Relaxed crystal structures

RbCuHfSe3 (P21/m), relaxed in HSE06:
{"group": "P2_1/m", "cell": {"a": 9.05, "b": 3.917, "c": 9.781, "beta": 113.24}, "sites": [["Rb", "2e", 0.2259, 0.25, 0.2592], ["Cu", "2e", 0.0824, 0.25, 0.5995], ["Hf", "2e", 0.6865, 0.25, 0.1646], ["Se", "2e", 0.1241, 0.25, 0.8623], ["Se", "2e", 0.5303, 0.25, 0.857], ["Se", "2e", 0.7796, 0.25, 0.4514]]}

RbCuHfSe3 (Cmcm), relaxed in HSE06:
{"group": "Cmcm", "cell": {"a": 3.898, "b": 15.439, "c": 10.194}, "sites": [["Rb", "4c", 0, 0.7469, 0.25], ["Cu", "4c", 0, 0.4661, 0.25], ["Hf", "4a", 0, 0, 0], ["Se", "8f", 0, 0.3834, 0.0487], ["Se", "4c", 0, 0.062, 0.25]]}

Cu2CdGeTeS3 (C2), relaxed in HSE06:
{"group": "C2", "cell": {"a": 12.246, "b": 5.673, "c": 11.382, "beta": 116.64}, "sites": [["Cu", "4c", 0.2484, 0, 0.3786], ["Cu", "4c", 0.2503, 0.527, 0.1576], ["Cd", "2a", 0, 0.0637, 0], ["Cd", "2b", 0, 0.9876, 0.5], ["Ge", "4c", 0.0079, 0.4963, 0.2658], ["Te", "4c", 0.1378, 0.7456, 0.9308], ["S", "4c", 0.122, 0.2827, 0.6835], ["S", "4c", 0.1343, 0.2771, 0.2165], ["S", "4c", 0.1337, 0.7262, 0.4336]]}
